Relaxed structures: amorphous SiO2/HfO2 with an oxide layer of 50% Ac and 50% Sm

Each slab has the added oxide between SiO2 below and HfO2 above. Learned potentials melted, quenched and relaxed it. DFT then relaxed only its middle, for up to 12 steps.

A slab (Ac4Hf24O108Si24Sm4), relaxed in r2SCAN:
164
Lattice="10.5 0 0 0 10.5 0 0 0 29" pbc="T T F"
O 4.016 4.548 5.01
O 1.372 5.433 5.129
O 9.2 5.596 5.081
O 5.059 8.904 5.09
O 6.581 5.103 5.215
O 3.246 7.139 5.189
O 7.426 7.683 5.255
O 7.062 10.428 5.327
O 5.934 2.507 5.373
O 8.515 2.015 5.476
O 2.529 9.743 5.468
O 0.161 3.307 5.649
Si 2.9 5.617 5.597
Si 5.436 4.038 5.681
Si 7.759 6.128 5.664
O 0.315 0.647 5.779
Si 0.003 4.905 5.803
Si 3.629 8.592 5.761
Si 6.535 8.962 5.756
Si 7.073 1.446 5.907
Si 9.963 1.967 6.179
Si 1.467 10.311 6.552
O 2.956 5.472 7.222
O 5.168 4.098 7.296
O 7.894 6.068 7.275
O 0.84 8.974 7.271
O 10.377 5.223 7.401
O 3.792 8.636 7.397
O 6.391 8.9 7.395
O 7.075 1.338 7.525
O 2.117 0.875 7.626
O 9.82 1.981 7.799
O 5.305 6.587 7.756
Si 4.356 5.309 8.02
O 4.625 1.343 8.105
Si 5.158 8.145 8.138
Si 9.157 5.873 8.254
Si 6.103 1.704 8.73
Si 0.156 8.565 8.693
Si 3.153 1.296 8.798
O 9.7 7.245 8.844
O 9.609 9.712 9.131
O 8.7 4.709 9.32
O 2.563 2.674 9.382
O 6.479 3.139 9.425
O 3.873 5.006 9.514
Sm 10.268 2.798 9.738
O 5.37 8.525 9.688
O 1.314 8.334 9.822
O 6.322 0.617 9.897
O 3.268 0.312 10.107
O 1.116 4.566 10.105
Si 2.644 4.139 10.241
Si 7.379 4.229 10.244
Si 6.118 9.68 10.549
Si 9.167 10.039 10.668
O 9.397 1.062 10.917
O 6.75 5.513 10.9
O 7.651 9.295 11.016
O 8.251 3.414 11.389
Si 1.086 8.382 11.436
O 10.09 9.071 11.625
O 3.167 3.933 11.722
Si 3.525 10.425 11.659
O 5.096 9.87 11.816
O 2.365 9.317 12.018
Ac 8.135 6.845 12.531
O 1.031 7.173 12.45
O 3.501 1.066 12.776
O 6.105 2.556 12.868
Si 7.652 3.013 12.895
O 5.871 6.687 13.202
Ac 4.61 4.556 13.362
O 8.4 1.759 13.556
O 7.727 4.443 13.736
O 1.237 1.985 13.855
Sm 6.434 0.384 14.084
O 7.42 8.753 14.135
Si 2.702 1.493 14.177
Ac 1.989 8.274 14.502
O 4.718 9.142 14.72
O 3.675 2.647 14.865
Hf 5.957 7.535 14.943
O 10.359 9.38 14.905
Sm 10.008 1.312 15.035
O 2.663 0.157 15.117
O 3.422 6.379 15.145
O 8.165 6.776 15.42
O 9.633 3.663 15.614
O 8.101 0.151 15.756
Hf 7.695 4.702 15.813
O 5.852 5.646 15.886
Hf 8.834 8.728 15.931
O 5.541 0.793 16.105
O 6.614 3.076 16.267
Hf 4.079 9.918 16.607
Hf 4.601 2.595 16.737
O 5.192 7.971 16.905
Hf 3.9 6.325 17.061
O 2.582 8.51 17.071
Si 9.918 3.42 17.209
O 9.52 1.859 17.43
O 3.309 1.183 17.459
O 4.082 4.374 17.542
O 10.165 8.348 17.55
Sm 7.268 0.988 17.674
O 8.681 4.416 17.741
O 7.672 9.03 17.723
O 0.851 3.917 17.769
O 5.178 10.023 18.444
O 2.331 6.314 18.488
O 5.401 2.428 18.679
Hf 1.525 8.144 18.834
Hf 5.987 8.172 18.822
O 5.031 6.348 18.946
O 7.668 6.716 19.059
Hf 8.966 8.267 19.233
Hf 5.062 4.394 19.455
Hf 1.385 4.817 19.496
O 10.383 6.417 19.511
Hf 8.664 5.103 19.682
Ac 3.646 0.905 19.82
O 3.019 8.959 19.896
O 3.211 3.801 20.077
O 10.249 3.838 20.134
O 6.948 4.069 20.09
O 0.083 9.031 20.075
O 7.163 9.025 20.157
O 1.624 5.129 21.747
O 5.126 5.13 21.747
O 8.624 5.129 21.746
O 1.623 10.381 21.759
O 5.126 10.38 21.757
O 8.622 10.38 21.762
O 1.624 2.6 21.946
O 5.122 2.601 21.947
O 8.623 2.602 21.948
O 1.624 7.855 21.951
O 5.123 7.853 21.951
O 8.624 7.854 21.952
Hf 3.373 3.714 22.231
Hf 6.872 3.716 22.229
Hf 10.374 3.715 22.228
Hf 3.374 8.967 22.241
Hf 6.874 8.968 22.242
Hf 10.374 8.968 22.244
Hf 1.623 1.131 23.341
Hf 5.123 1.129 23.34
Hf 8.622 1.133 23.343
Hf 1.623 6.376 23.333
Hf 5.123 6.376 23.333
Hf 8.623 6.375 23.334
O 3.375 5.08 23.704
O 6.876 5.081 23.703
O 10.373 5.08 23.703
O 3.378 10.333 23.715
O 6.871 10.334 23.718
O 10.374 10.335 23.718
O 3.372 2.275 23.762
O 6.871 2.277 23.759
O 10.374 2.277 23.758
O 3.372 7.521 23.763
O 6.871 7.521 23.762
O 10.374 7.521 23.762

A slab (Ac4Hf24O108Si24Sm4), relaxed in r2SCAN:
164
Lattice="10.5 0 0 0 10.5 0 0 0 30" pbc="T T F"
O 6.726 3.791 5.444
O 4.233 2.712 5.514
O 1.91 1.123 5.903
O 9.252 4.657 5.94
Si 5.255 3.833 6.129
O 4.84 5.424 6.108
O 0.233 6.815 6.257
O 0.331 9.541 6.279
Si 3.357 1.663 6.43
Si 7.985 3.82 6.472
O 4.16 0.255 6.658
O 8.543 8.26 6.732
O 8.288 2.269 6.79
Si 10.364 5.351 6.895
Si 10.164 8.204 6.892
Si 1.011 0.326 7.005
O 1.026 4.237 7.038
O 6.202 9.382 7.131
O 4.175 7.852 7.264
Si 4.406 6.244 7.473
Si 4.647 9.438 7.511
O 10.489 1.35 7.71
O 2.946 2.609 7.711
O 5.408 3.419 7.726
Si 7.622 9.087 7.785
O 7.623 4.59 7.862
O 3.037 5.492 7.864
Si 8.918 1.454 8.028
Si 2.288 4.052 8.039
O 8.337 10.475 8.122
O 1.908 10.267 8.229
O 9.9 5.67 8.427
O 10.433 8.205 8.506
Si 6.268 4.406 8.715
O 5.475 5.844 8.682
O 4.267 9.809 9.052
O 7.386 8.302 9.171
O 8.599 2.178 9.426
Si 10.288 6.881 9.433
Si 2.792 10.271 9.57
O 2.038 4.109 9.659
O 6.643 3.81 10.163
O 1.097 6.494 10.338
O 2.847 1.101 10.402
O 2.331 9.015 10.515
Si 7.428 2.371 10.551
O 9.099 7.092 10.604
O 6.273 1.311 10.732
Si 2.221 5.324 10.707
Si 7.545 7.843 10.697
O 3.731 5.811 11.008
O 6.233 6.977 11.111
O 7.689 9.045 11.769
Sm 4.414 1.317 11.948
O 8.293 2.395 11.932
Si 4.884 6.574 11.994
O 1.562 4.856 12.138
Si 2.614 8.812 12.085
O 3.998 7.95 12.385
O 9.052 4.801 12.63
Sm 10.342 6.587 12.772
O 1.288 8.271 12.799
O 2.889 10.207 12.896
O 0.289 2.722 12.95
O 3.027 2.77 13.017
Si 9.188 3.25 12.967
Si 1.672 3.574 13.16
O 5.364 5.807 13.293
Si 7.91 8.938 13.417
O 8.478 7.434 13.579
O 9.036 10.047 13.864
Sm 0.753 0.044 14.068
O 5.029 1.079 14.132
O 6.586 9.22 14.305
O 8.609 3.043 14.445
O 1.841 4.291 14.619
Ac 7.498 5.463 14.789
Ac 4.056 9.309 15.044
O 10.283 5.88 15.081
Ac 7.343 1.103 15.165
Sm 3.791 2.575 15.333
O 1.538 1.737 15.442
O 1.517 9.204 15.526
O 6.037 3.099 15.807
Si 0.938 5.002 15.788
O 7.999 7.396 16.447
O 3.881 0.648 16.65
O 1.891 6.057 16.568
O 9.826 1.251 16.748
O 0.337 3.77 16.715
O 4.818 7.613 16.732
Si 0.717 2.121 16.792
O 4.059 4.372 16.858
Ac 0.012 7.902 16.988
O 7.811 4.662 17.147
O 7.513 10.208 17.301
Hf 6.65 8.324 17.425
Hf 5.968 3.818 17.618
Hf 3.635 6.094 17.703
O 1.723 1.995 18.106
O 5.572 5.688 18.475
O 10.36 5.861 18.546
Hf 3.809 0.691 18.61
Hf 8.815 0.674 18.593
Hf 9.094 4.306 18.612
O 7.388 2.651 18.691
O 5.083 9.632 18.661
O 10.073 9.651 18.725
O 4.876 2.357 18.768
O 9.852 2.43 19.039
O 1.774 7.987 18.993
O 7.193 7.936 19.297
O 2.836 5.536 19.404
O 2.319 0.422 19.988
O 7.518 0.453 20.147
O 8.063 5.063 20.064
Hf 1.085 6.036 20.133
Hf 0.989 2.174 20.166
Hf 0.939 9.337 20.199
Hf 6.258 2.227 20.334
Hf 6.342 5.949 20.317
Hf 6.158 9.373 20.34
O 0.41 4.128 20.647
O 5.035 0.66 20.793
O 10.379 0.664 20.812
O 5.502 4.114 20.788
O 0.02 7.645 20.875
O 5.215 7.623 20.875
O 1.184 2.39 22.446
O 6.434 2.393 22.445
O 1.181 5.881 22.448
O 6.433 5.883 22.448
O 1.18 9.382 22.444
O 6.429 9.386 22.442
O 3.906 2.383 22.646
O 9.155 2.385 22.64
O 3.904 5.881 22.647
O 9.154 5.883 22.643
O 3.901 9.379 22.64
O 9.153 9.385 22.634
Hf 5.015 0.631 22.928
Hf 10.267 0.634 22.926
Hf 5.021 4.133 22.934
Hf 10.27 4.134 22.93
Hf 5.016 7.631 22.93
Hf 10.267 7.633 22.927
Hf 2.431 2.38 24.033
Hf 7.682 2.382 24.03
Hf 2.43 5.878 24.035
Hf 7.682 5.883 24.033
Hf 2.429 9.377 24.031
Hf 7.681 9.383 24.026
O 1.133 0.635 24.4
O 6.385 0.637 24.399
O 1.137 4.133 24.408
O 6.388 4.136 24.409
O 1.133 7.63 24.403
O 6.385 7.638 24.401
O 3.574 0.625 24.453
O 8.826 0.631 24.451
O 3.579 4.129 24.459
O 8.829 4.132 24.453
O 3.575 7.63 24.458
O 8.826 7.636 24.452

A slab (Ac4Hf24O108Si24Sm4), relaxed in r2SCAN:
164
Lattice="10.5 0 0 0 10.5 0 0 0 30" pbc="T T F"
O 2.177 1.953 5.265
O 4.917 3.121 5.527
O 10.025 1.533 5.683
O 7.594 2.522 5.779
O 1.139 9.95 5.785
O 7.888 10.375 5.912
Si 1.027 1.058 6.043
Si 3.613 2.255 6.038
O 4.228 0.771 6.212
Si 8.544 1.323 6.328
O 7.317 7.693 6.309
Si 6.32 3.353 6.364
O 6.665 4.953 6.371
O 0.892 7.412 6.524
O 9.104 5.886 6.645
O 3.289 8.769 6.663
Si 1.653 8.799 6.832
O 0.946 4.78 6.866
Si 7.343 9.203 6.912
Si 7.544 6.204 6.952
Si 0.102 6.146 7.173
Si 4.272 9.977 7.181
O 3.107 3.1 7.338
O 5.803 9.532 7.304
O 1.308 1.248 7.649
O 6.145 2.661 7.842
Si 2.081 4.221 7.873
O 8.712 1.345 7.972
O 3.034 5.487 8.229
O 8.376 9.32 8.192
O 1.35 9.315 8.374
O 7.179 6.339 8.53
O 3.615 0.023 8.566
Si 2.012 0.276 8.76
O 10.498 6.438 8.753
Si 8.544 0.18 9.096
O 5.202 4.461 9.114
Si 6.088 3.168 9.359
O 1.617 3.788 9.383
Si 4.152 5.631 9.366
O 4.916 7.051 9.477
O 7.16 0.346 9.929
O 7.605 3.321 9.857
Si 6.491 6.722 9.968
O 9.764 0.124 10.096
O 1.639 0.896 10.214
Si 10.293 6.258 10.329
O 5.463 2.204 10.523
O 9.079 5.24 10.485
O 7.324 7.952 10.622
O 9.988 2.716 10.692
O 3.451 5.226 10.783
Si 0.151 1.228 10.869
Si 8.74 3.744 10.901
Si 2.028 4.375 10.866
O 6.288 5.654 11.144
O 9.933 7.649 11.06
Si 6.357 0.975 11.166
O 1.027 5.632 11.156
Si 8.48 7.987 11.759
O 5.361 0.049 11.999
O 2.253 3.287 11.994
O 7.459 1.46 12.277
O 0.191 0.933 12.437
O 8.256 3.841 12.461
O 8.589 9.376 12.484
O 8.264 6.85 12.917
Ac 4.981 5.048 13
Si 7.589 2.659 13.36
Ac 2.363 8.331 13.403
O 2.936 6.114 13.643
O 4.683 8.635 13.556
Si 5.024 10.213 13.573
Sm 1.802 1.877 13.668
O 3.636 0.504 13.975
O 6.211 3.077 14.056
Sm 9.224 10.41 14.174
O 8.745 2.208 14.444
Si 7.824 6.672 14.447
O 0.935 3.756 14.63
O 6.265 6.378 14.643
O 0.901 10.338 14.657
O 6.156 10.482 14.723
O 8.761 5.543 15.164
O 8.204 7.979 15.423
Hf 9.737 3.748 15.582
Sm 2.183 5.691 15.713
O 0.626 7.621 15.687
O 3.217 7.893 15.783
Ac 5.474 8.252 16.241
O 3.841 4.224 16.34
Ac 5.639 1.864 16.444
Sm 1.924 9.615 16.549
Hf 9.582 7.009 16.703
O 7.983 3.051 16.948
O 0.144 5.179 16.859
O 0.147 2.634 17.002
O 3.941 10.477 17.331
O 7.488 0.342 17.539
O 0.079 0.02 17.611
Hf 9.205 1.462 17.853
O 2.213 5.848 18.244
O 8.556 5.802 18.201
O 5.317 6.224 18.183
Hf 3.989 4.537 18.319
O 5.692 3.422 18.445
O 9.596 8.158 18.353
Hf 0.702 4.081 18.54
Hf 7.572 4.086 18.747
O 2.067 8.717 18.709
O 2.429 3.299 18.804
O 5.611 8.83 18.757
O 9.314 3.11 19.17
Hf 3.823 9.99 19.348
Hf 7.124 10.05 19.424
Hf 0.421 9.757 19.509
O 5.549 0.787 19.608
O 9.071 0.508 19.66
O 2.057 0.567 19.702
Hf 2.146 6.942 19.979
Hf 9.078 6.874 19.96
Hf 5.574 7.03 19.978
O 0.323 5.318 20.148
O 7.481 8.091 20.211
O 3.891 5.447 20.259
O 7.297 5.433 20.283
O 3.835 8.068 20.35
O 0.35 7.925 20.491
O 7.351 2.793 20.939
O 3.874 2.73 21.148
O 0.401 2.697 21.159
O 0.272 0.177 21.401
O 3.901 0.209 21.383
O 7.316 0.258 21.399
Hf 2.151 1.695 21.524
Hf 5.59 1.735 21.565
Hf 9.137 1.737 21.554
O 2.094 6.178 21.979
O 5.596 6.177 21.973
O 9.108 6.174 21.977
Hf 0.366 4.64 22.177
Hf 3.866 4.644 22.175
Hf 7.371 4.641 22.175
O 5.605 8.75 22.643
O 2.115 3.655 22.674
O 5.616 3.657 22.672
O 9.115 3.651 22.683
O 2.099 8.748 22.655
O 9.099 8.744 22.658
Hf 0.345 9.847 23.203
Hf 3.846 9.849 23.192
Hf 7.347 9.849 23.204
O 2.105 0.685 23.358
O 5.603 0.685 23.36
O 9.106 0.681 23.375
Hf 2.102 7.08 23.784
Hf 5.603 7.085 23.779
Hf 9.105 7.077 23.785
O 0.356 5.826 23.922
O 3.855 5.83 23.916
O 7.356 5.832 23.913
O 0.351 8.267 24.504
O 3.858 8.271 24.495
O 7.345 8.27 24.504

A slab (Ac4Hf24O108Si24Sm4), relaxed in r2SCAN:
164
Lattice="10.5 0 0 0 10.5 0 0 0 30" pbc="T T F"
O 7.251 0.693 5.469
O 0.292 7.362 5.5
O 4.544 0.043 5.553
O 1.915 9.595 5.625
O 9.718 9.804 5.585
O 3.735 7.748 5.694
O 5.562 2.706 5.943
O 0.119 4.393 5.918
Si 5.759 1.071 6.106
Si 0.486 8.895 6.069
Si 3.477 9.357 6.075
Si 8.717 0.44 6.201
O 9.642 1.796 6.199
O 4.323 5.068 6.199
Si 0.344 5.976 6.396
Si 3.5 6.407 6.656
Si 5.507 4.121 6.815
Si 10.071 3.192 6.912
O 6.832 5.11 6.946
O 1.92 6.02 6.874
O 9.479 6.137 7.326
O 5.866 0.78 7.702
O 8.721 3.647 7.677
O 0.529 8.757 7.703
O 3.595 9.379 7.703
O 8.28 10.356 7.672
Si 8.234 5.179 7.813
O 0.654 3.058 8.128
O 4.152 6.838 8.083
O 6.113 8.684 8.089
O 5.189 3.599 8.323
Si 6.819 10.139 8.356
Si 4.563 8.34 8.507
O 0.574 0.648 8.699
O 2.89 2.173 8.915
Si 1.29 2.025 9.149
Si 0.458 9.596 9.076
Si 4.245 2.888 9.446
O 7.983 5.572 9.36
O 6.98 0.011 9.914
O 9.583 9.412 9.905
O 1.66 9.055 10.019
O 4.532 8.365 10.108
O 5.013 1.72 10.235
O 3.869 4.003 10.58
O 0.864 2.322 10.687
Si 6.318 1.093 10.911
Si 7.963 5.982 10.907
O 8.455 7.472 11.139
O 7.287 2.32 11.357
Si 9.266 8.841 11.372
O 6.458 5.634 11.478
Si 1.71 9.211 11.636
O 1.973 0.281 11.911
O 8.81 4.958 11.895
Sm 4.654 7.295 12.005
Si 1.331 1.757 12.138
O 0.206 8.652 12.115
Si 3.589 4.025 12.191
O 5.909 0.298 12.256
O 8.418 9.84 12.319
Hf 6.836 3.86 12.457
O 2.692 8.277 12.457
O 2.55 2.805 12.593
O 3.171 5.492 12.652
O 4.974 3.639 13.018
O 6.372 8.295 13.06
Si 6.905 9.8 13.055
O 0.318 1.652 13.362
Si 9.215 5.074 13.593
O 0.191 4.588 13.881
O 9.071 6.61 14.049
O 7.902 4.168 14.09
Ac 1.323 6.919 14.206
O 7.272 10.252 14.532
Sm 9.492 0.273 14.816
O 0.539 9.137 14.93
O 5.193 6.825 15.04
Ac 1.979 2.789 15.184
Sm 7.442 7.726 15.3
O 3.125 8.366 15.507
O 3.147 0.728 15.843
O 2.291 5.248 15.901
Si 4.546 7.885 16.135
Hf 1.909 9.832 16.234
O 0.544 0.999 16.347
Ac 5.288 4.803 16.446
O 5.711 8.946 16.524
O 8.614 9.165 16.533
O 8.395 1.468 16.659
O 3.817 3.098 16.885
O 0.591 3.68 17.129
O 7.085 6.418 17.148
Si 1.323 5.146 17.186
O 0.373 6.463 17.306
O 4.119 6.931 17.407
Hf 7.455 10.366 17.492
Hf 10.118 1.9 17.95
Sm 3.726 1.274 18.114
O 2.377 9.647 18.161
O 5.689 0.273 18.635
O 2.032 5.286 18.7
O 8.915 0.505 18.868
O 5.404 5.271 18.917
O 1.397 1.328 18.989
Hf 6.964 6.8 19.06
O 8.849 6.04 19.233
Hf 0.303 6.739 19.345
O 7.467 8.793 19.308
Hf 3.672 6.598 19.371
O 9.921 3.204 19.51
O 10.313 8.602 19.749
O 4.097 2.744 19.916
O 5.171 7.826 19.905
O 2.127 7.718 19.974
Hf 1.711 9.795 20.078
O 7.186 3.205 20.176
Hf 5.51 9.755 20.336
Ac 1.788 3.371 20.404
Hf 5.439 4.026 20.53
Hf 8.715 4.415 20.508
Hf 8.9 9.866 20.475
O 3.589 10.447 20.708
O 0.145 0.302 21.041
O 3.713 5.37 20.974
O 0.151 5.476 20.96
O 7.031 5.689 20.977
O 7.117 0.204 21.072
O 1.876 4.287 22.63
O 5.375 4.285 22.628
O 8.873 4.288 22.631
O 1.877 9.538 22.628
O 5.374 9.534 22.629
O 8.873 9.537 22.626
O 1.876 1.564 22.823
O 5.375 1.561 22.824
O 8.874 1.563 22.823
O 1.874 6.812 22.822
O 5.375 6.81 22.823
O 8.874 6.812 22.823
Hf 0.124 0.45 23.11
Hf 3.624 0.447 23.114
Hf 7.124 0.447 23.114
Hf 0.123 5.698 23.114
Hf 3.623 5.696 23.112
Hf 7.123 5.696 23.114
Hf 1.876 3.032 24.214
Hf 5.375 3.031 24.212
Hf 8.875 3.032 24.214
Hf 1.876 8.283 24.21
Hf 5.375 8.28 24.212
Hf 8.875 8.283 24.21
O 0.125 1.884 24.638
O 3.625 1.882 24.641
O 7.125 1.882 24.64
O 0.124 4.326 24.587
O 3.625 4.324 24.585
O 7.122 4.323 24.586
O 0.125 7.135 24.638
O 3.624 7.132 24.637
O 7.125 7.132 24.639
O 0.124 9.576 24.58
O 3.624 9.573 24.586
O 7.125 9.573 24.585

A slab (Ac4Hf24O108Si24Sm4), relaxed in r2SCAN:
164
Lattice="10.5 0 0 0 10.5 0 0 0 30" pbc="T T F"
O 6.674 5.241 5.487
O 9.338 4.465 5.628
O 5.724 2.921 5.732
O 8.583 6.984 5.717
O 5.652 0.36 5.861
O 3.814 4.537 5.942
O 0.932 2.723 6.004
O 0.122 8.522 5.959
O 7.84 9.416 5.955
Si 8.158 5.497 6.117
O 5.369 8.294 6.107
O 1.144 0.239 6.202
Si 5.435 4.437 6.186
O 3.397 1.702 6.295
O 3.029 6.829 6.324
Si 9.041 8.372 6.373
Si 5.002 1.686 6.478
Si 6.322 9.556 6.521
Si 0.051 3.935 6.582
Si 1.845 1.586 6.704
O 1.177 5.092 6.804
O 2.973 9.179 6.849
Si 1.333 9.261 6.806
Si 2.759 5.348 6.905
Si 4.019 7.942 6.939
O 5.596 4.886 7.748
O 8.157 5.403 7.744
O 5.412 1.902 8.023
O 9.838 3.473 7.976
O 8.956 8.503 7.995
O 6.14 9.698 8.139
O 1.737 1.59 8.324
O 4.577 7.365 8.376
O 0.969 8.95 8.362
O 3.217 5.222 8.488
Si 8.679 4.283 8.795
Si 4.744 5.787 8.801
Si 9.995 9.21 9.008
O 9.903 0.354 9.057
O 7.448 3.324 9.253
Si 6.208 2.314 9.38
Si 0.687 1.266 9.509
Si 5.8 10.113 9.629
O 4.237 0.009 9.828
O 6.7 0.905 10.019
O 9.226 5.059 10.062
O 5.317 5.544 10.296
O 1.619 0.234 10.434
O 5.189 2.967 10.459
O 6.183 8.866 10.55
O 0.276 2.378 10.559
O 9.739 8.705 10.578
Si 3.117 10.432 10.984
Si 5.265 4.287 11.379
O 3.047 8.891 11.496
Sm 8.39 5.686 11.901
Si 6.591 8.686 12.095
O 3.899 4.328 12.249
Si 9.448 9.089 12.164
O 3.26 0.904 12.27
Sm 1.043 1.56 12.448
O 6.576 4.306 12.397
O 6.91 7.17 12.364
O 7.915 9.62 12.368
O 4.075 6.858 12.687
Si 3.785 8.415 12.834
O 0.013 10.03 12.905
O 9.453 7.647 13.039
O 5.28 9.182 12.98
Si 3.625 5.461 13.399
O 2.146 5.605 13.938
O 0.603 3.013 14.107
O 3.076 8.784 14.228
O 8.572 5.561 14.299
Hf 6.828 4.154 14.635
O 4.753 5.276 14.566
Si 8.948 7.134 14.567
Ac 4.4 0.689 14.832
O 1.835 0.81 14.767
O 5.485 2.785 14.908
Sm 0.855 9.335 15.229
Si 1.418 2.265 15.287
O 8.214 2.994 15.437
O 7.782 7.826 15.428
O 2.747 3.151 15.52
O 10.303 7.254 15.453
Ac 0.893 5.073 15.826
O 5.896 9.709 15.941
Ac 4.715 7.49 15.991
O 9.3 10.45 16.021
O 6.277 4.931 16.429
Hf 4.421 3.764 16.495
O 0.532 2.354 16.614
O 3.107 5.609 16.759
O 2.482 9.153 16.782
Hf 9.081 1.872 16.851
Hf 7.63 9.43 16.875
O 4.435 1.91 17.255
O 7.46 0.811 17.761
Ac 7.931 5.986 17.834
O 6.435 7.994 17.903
O 9.171 3.831 18.139
O 9.057 8.235 18.186
O 4.002 7.542 18.431
O 4.42 4.394 18.476
O 1.027 5.286 18.567
O 9.759 1.027 18.665
Hf 2.631 9.079 18.728
Hf 2.951 5.778 18.794
O 2.162 0.411 19.269
Sm 4.655 1.133 19.387
O 1.344 7.822 19.404
Hf 7.929 0.918 19.756
O 6.584 2.514 19.78
Hf 10.266 4.243 19.787
O 6.505 6.059 19.796
Hf 5.598 8.004 19.824
Hf 9.967 8.018 19.906
O 6.627 9.845 19.895
O 1.268 2.994 19.977
Hf 0.578 1.227 20.118
Hf 5.53 4.229 20.14
O 4.065 9.406 20.227
O 9.363 6.141 20.326
O 3.968 6.024 20.52
O 9.382 9.852 20.536
O 9.228 2.514 20.566
O 4.051 2.845 20.556
O 0.027 0.925 22.128
O 5.275 0.917 22.123
O 0.02 4.434 22.125
O 5.269 4.42 22.118
O 0.028 7.939 22.135
O 5.277 7.915 22.126
O 2.746 0.923 22.32
O 7.996 0.924 22.323
O 2.74 4.423 22.311
O 7.992 4.429 22.318
O 2.747 7.926 22.323
O 7.998 7.928 22.33
Hf 3.856 2.674 22.6
Hf 9.106 2.678 22.605
Hf 3.86 6.172 22.601
Hf 9.11 6.178 22.614
Hf 3.862 9.674 22.607
Hf 9.114 9.678 22.619
Hf 1.273 0.927 23.712
Hf 6.522 0.921 23.711
Hf 1.272 4.426 23.708
Hf 6.518 4.422 23.706
Hf 1.278 7.928 23.718
Hf 6.523 7.921 23.714
O 2.416 2.677 24.13
O 5.221 2.673 24.077
O 7.663 2.674 24.13
O 10.472 2.685 24.078
O 2.422 6.172 24.129
O 5.225 6.166 24.08
O 7.668 6.171 24.139
O 10.479 6.182 24.088
O 2.421 9.678 24.135
O 5.226 9.67 24.084
O 7.668 9.674 24.141
O 10.478 9.686 24.099

A slab (Ac4Hf24O108Si24Sm4), relaxed in r2SCAN:
164
Lattice="10.5 0 0 0 10.5 0 0 0 30" pbc="T T F"
O 9.456 5.36 5.468
O 6.75 5.894 5.489
O 4.896 7.964 5.464
O 4.37 0.25 5.764
O 0.571 7.324 5.764
O 1.628 4.806 5.85
O 4.18 5.397 5.922
O 2.514 9.02 5.865
Si 5.356 6.507 6.083
O 6.089 2.103 6.231
O 3.513 2.834 6.209
Si 0.357 5.767 6.203
Si 4.083 9.208 6.188
O 0.042 10.028 6.218
Si 8.049 5.33 6.295
Si 1.043 8.726 6.425
Si 3.06 4.377 6.523
Si 4.574 1.642 6.582
O 7.927 3.803 6.803
O 8.487 1.21 7
Si 7.349 2.369 7.211
Si 9.803 0.37 7.422
O 8.207 6.273 7.615
O 5.62 6.753 7.665
O 0.142 5.611 7.824
O 4.476 9.098 7.769
O 1.114 8.47 8.017
O 0.369 1.413 8.127
O 2.906 4.525 8.146
O 4.504 1.344 8.187
Si 4.758 7.742 8.603
O 9.441 9.755 8.551
O 6.78 2.412 8.748
Si 9.351 6.058 8.729
O 3.315 7.041 8.769
Si 0.017 8.71 9.175
Si 2.845 5.612 9.348
Si 5.505 1.628 9.406
O 9.659 7.434 9.604
Si 0.717 0.871 9.673
O 9.377 5.055 10.037
O 0.983 9.77 9.991
O 1.425 5.749 10.115
O 5.297 8.185 10.062
O 5.769 0.285 10.213
O 2.021 1.706 10.19
O 4.854 2.681 10.392
O 3.869 5.126 10.488
O 9.981 1.15 10.707
Si 0.252 5.041 10.976
Si 5.822 9.402 11.069
Si 4.35 3.845 11.322
O 0.638 3.548 11.366
O 7.322 9.102 11.437
Si 1.786 2.441 11.621
Si 10.181 0.506 12.216
O 3.113 3.193 12.195
O 5.582 4.353 12.197
O 10.185 9.438 12.339
O 0.054 5.835 12.393
O 4.944 9.567 12.474
O 1.197 1.301 12.639
Ac 8.522 7.69 12.726
O 9.276 1.312 13.287
Si 5.938 5.016 13.63
O 6.236 6.581 13.717
O 4.855 1.398 13.79
Si 0.595 5.637 14.019
Si 5.002 10.265 13.982
O 7.203 4.146 14.155
O 1.101 4.149 14.289
Sm 7.387 1.848 14.37
O 1.596 6.895 14.393
O 4.593 4.714 14.564
O 6.5 10.154 14.667
Sm 0.433 2.013 14.829
O 9.764 6.111 14.842
O 9.021 8.756 14.755
O 3.939 9.593 15.04
Hf 4.134 2.791 15.133
O 2.576 1.548 15.509
Hf 0.319 8.242 15.484
O 0.763 10.193 15.48
Ac 4.129 7.094 15.576
O 8.996 2.429 15.928
O 5.866 2.502 15.969
Ac 8.02 5.067 16.319
Sm 7.714 9.2 16.458
O 6.52 7.294 16.623
Hf 2.432 10.438 16.721
O 2.006 8.38 16.87
O 3.574 3.241 17.059
O 9.71 7.945 17.103
O 2.69 5.66 17.272
O 0.851 3.701 17.775
Si 2.424 4.119 17.755
O 3.989 0.256 18.138
O 0.99 0.532 18.142
O 4.291 7.862 18.068
O 7.744 0.573 18.213
Sm 9.579 2.133 18.265
Ac 5.69 2.197 18.329
O 7.774 3.523 18.307
O 5.207 5.345 18.374
O 7.938 6.042 18.637
Hf 2.475 7.292 18.619
Hf 6.082 7.245 18.732
O 7.729 8.544 18.725
O 0.657 6.337 18.754
Hf 9.436 7.42 19.023
O 2.718 3.963 19.412
O 2.361 8.96 19.798
Hf 4.151 10.041 20.033
Hf 7.678 10.132 20.017
O 9.69 3.655 20.055
Hf 7.81 4.604 20.073
Hf 0.748 4.839 20.085
Hf 4.498 4.878 20.141
O 5.782 8.873 20.059
O 9.851 8.983 20.103
Hf 0.857 10.393 20.07
O 9.537 0.955 20.417
O 6.018 3.608 20.37
O 6.025 0.831 20.464
O 2.735 6.249 20.464
O 2.599 0.912 20.607
O 9.553 6.101 20.634
O 6.103 6.225 20.584
O 0.832 5.026 22.196
O 4.339 5.027 22.198
O 7.833 5.023 22.2
O 0.832 10.276 22.196
O 4.342 10.276 22.197
O 7.833 10.274 22.2
O 0.832 2.299 22.389
O 4.335 2.301 22.39
O 7.831 2.299 22.396
O 7.835 7.549 22.394
O 0.834 7.55 22.388
O 4.337 7.551 22.392
Hf 2.584 1.187 22.68
Hf 6.083 1.183 22.685
Hf 9.582 1.184 22.682
Hf 2.585 6.436 22.68
Hf 6.085 6.434 22.683
Hf 9.583 6.435 22.681
Hf 0.833 3.77 23.778
Hf 4.334 3.77 23.78
Hf 7.833 3.77 23.783
Hf 0.836 9.02 23.778
Hf 4.338 9.02 23.78
Hf 7.836 9.019 23.783
O 2.583 5.063 24.149
O 2.585 10.313 24.148
O 2.582 2.622 24.204
O 6.081 2.62 24.21
O 9.584 2.622 24.207
O 6.083 5.06 24.157
O 9.582 5.062 24.154
O 2.585 7.873 24.205
O 6.085 7.869 24.209
O 9.587 7.872 24.206
O 6.084 10.31 24.159
O 9.584 10.312 24.155
